Relaxed structures: Cs2Na2HfS4

In Cs2Na2HfS4, every Na atom was replaced by Li, K or Ag. Each began in the structure of Cs2Na2HfS4, and the atoms and the lattice relaxed within its symmetry.

Cs2Li2HfS4 (C222), relaxed in PBEsol (VASP):
{"group": "C222", "cell": {"a": 6.076, "b": 13.568, "c": 6.059}, "sites": [["Cs", "4k", 0.25, 0.25, 0.2703], ["Hf", "2b", 0, 0.5, 0], ["Li", "2a", 0, 0, 0], ["Li", "2c", 0, 0.5, 0.5], ["S", "8l", 0.2305, 0.4043, 0.7701]]}

Cs2Li2HfS4 (C222), relaxed in r2SCAN (VASP):
{"group": "C222", "cell": {"a": 6.14, "b": 13.836, "c": 6.12}, "sites": [["Cs", "4k", 0.25, 0.25, 0.2709], ["Hf", "2b", 0, 0.5, 0], ["Li", "2a", 0, 0, 0], ["Li", "2c", 0, 0.5, 0.5], ["S", "8l", 0.229, 0.4062, 0.7716]]}

Cs2K2HfS4 (C222), unstable to distortion according to a learned potential, relaxed in PBEsol (VASP):
{"group": "C222", "cell": {"a": 7.29, "b": 14.337, "c": 7.548}, "sites": [["Cs", "4k", 0.25, 0.25, 0.1757], ["Hf", "2b", 0, 0.5, 0], ["K", "2a", 0, 0, 0], ["K", "2c", 0, 0.5, 0.5], ["S", "8l", 0.1816, 0.3997, 0.8197]]}

Cs2K2HfS4 (C222), unstable to distortion according to a learned potential, relaxed in r2SCAN (VASP):
{"group": "C222", "cell": {"a": 7.366, "b": 14.494, "c": 7.594}, "sites": [["Cs", "4k", 0.25, 0.25, 0.184], ["Hf", "2b", 0, 0.5, 0], ["K", "2a", 0, 0, 0], ["K", "2c", 0, 0.5, 0.5], ["S", "8l", 0.1811, 0.4009, 0.8202]]}

Cs2Ag2HfS4 (C222), relaxed in HSE06 (VASP):
{"group": "C222", "cell": {"a": 6.203, "b": 14.106, "c": 6.18}, "sites": [["Ag", "2a", 0, 0, 0], ["Ag", "2c", 0, 0.5, 0.5], ["Cs", "4k", 0.25, 0.25, 0.2676], ["Hf", "2b", 0, 0.5, 0], ["S", "8l", 0.2213, 0.4004, 0.7791]]}

Cs2Ag2HfS4 (C222), relaxed in PBEsol (VASP):
{"group": "C222", "cell": {"a": 6.043, "b": 13.751, "c": 6.028}, "sites": [["Ag", "2a", 0, 0, 0], ["Ag", "2c", 0, 0.5, 0.5], ["Cs", "4k", 0.25, 0.25, 0.2696], ["Hf", "2b", 0, 0.5, 0], ["S", "8l", 0.2283, 0.3985, 0.7727]]}

Cs2Ag2HfS4 (C222), relaxed in r2SCAN (VASP):
{"group": "C222", "cell": {"a": 6.158, "b": 14.009, "c": 6.138}, "sites": [["Ag", "2a", 0, 0, 0], ["Ag", "2c", 0, 0.5, 0.5], ["Cs", "4k", 0.25, 0.25, 0.2712], ["Hf", "2b", 0, 0.5, 0], ["S", "8l", 0.224, 0.3997, 0.7769]]}

Cs2Ag2HfS4 (C222), held on the lattice of Cs2Na2HfS4, relaxed in HSE06 (VASP):
{"group": "C222", "cell": {"a": 6.675, "b": 14.19, "c": 6.65}, "sites": [["Ag", "2a", 0, 0, 0], ["Ag", "2c", 0, 0.5, 0.5], ["Cs", "4k", 0.25, 0.25, 0.2534], ["Hf", "2b", 0, 0.5, 0], ["S", "8l", 0.2111, 0.4059, 0.7884]]}

Cs2Ag2HfS4 (C222), held on the lattice of Cs2Na2HfS4, relaxed in PBEsol (VASP):
{"group": "C222", "cell": {"a": 6.599, "b": 13.781, "c": 6.551}, "sites": [["Ag", "2a", 0, 0, 0], ["Ag", "2c", 0, 0.5, 0.5], ["Cs", "4k", 0.25, 0.25, 0.2592], ["Hf", "2b", 0, 0.5, 0], ["S", "8l", 0.2166, 0.4054, 0.7828]]}

Cs2Ag2HfS4 (C222), held on the lattice of Cs2Na2HfS4, relaxed in r2SCAN (VASP):
{"group": "C222", "cell": {"a": 6.644, "b": 13.98, "c": 6.58}, "sites": [["Ag", "2a", 0, 0, 0], ["Ag", "2c", 0, 0.5, 0.5], ["Cs", "4k", 0.25, 0.25, 0.2652], ["Hf", "2b", 0, 0.5, 0], ["S", "8l", 0.2138, 0.4048, 0.7854]]}
